Relaxed structures from a DFT study of a free-standing 0.74 nm thick (111) film of NiAl (Pm-3m); 9 atomic layers, both faces Al-terminated

They can include metastable forms, forms that only their symmetry keeps from distorting, and reference structures, such as a clean host or a free molecule. Many lattices were held, and may come from another functional.

A film (5 Al and 4 Ni atoms), relaxed in PBEsol:
9
Lattice="4.0469 0 0 2.0234 3.5047 0 0 0 21.6" pbc="T T F"
Al 2.023 1.168 7.547
Ni 4.047 2.336 8.391
Al 0 0 9.07
Ni 2.023 1.168 9.987
Al 4.047 2.336 10.8
Ni 0 0 11.613
Al 2.023 1.168 12.53
Ni 4.047 2.336 13.209
Al 0 0 14.053

A film (5 Al and 4 Ni atoms), relaxed in r2SCAN:
9
Lattice="4.0469 0 0 2.0235 3.5047 0 0 0 21.6" pbc="T T F"
Al 2.023 1.168 7.546
Ni 4.047 2.336 8.378
Al 0 0 9.068
Ni 2.023 1.168 9.996
Al 4.047 2.336 10.8
Ni 0 0 11.604
Al 2.023 1.168 12.532
Ni 4.047 2.336 13.222
Al 0 0 14.054
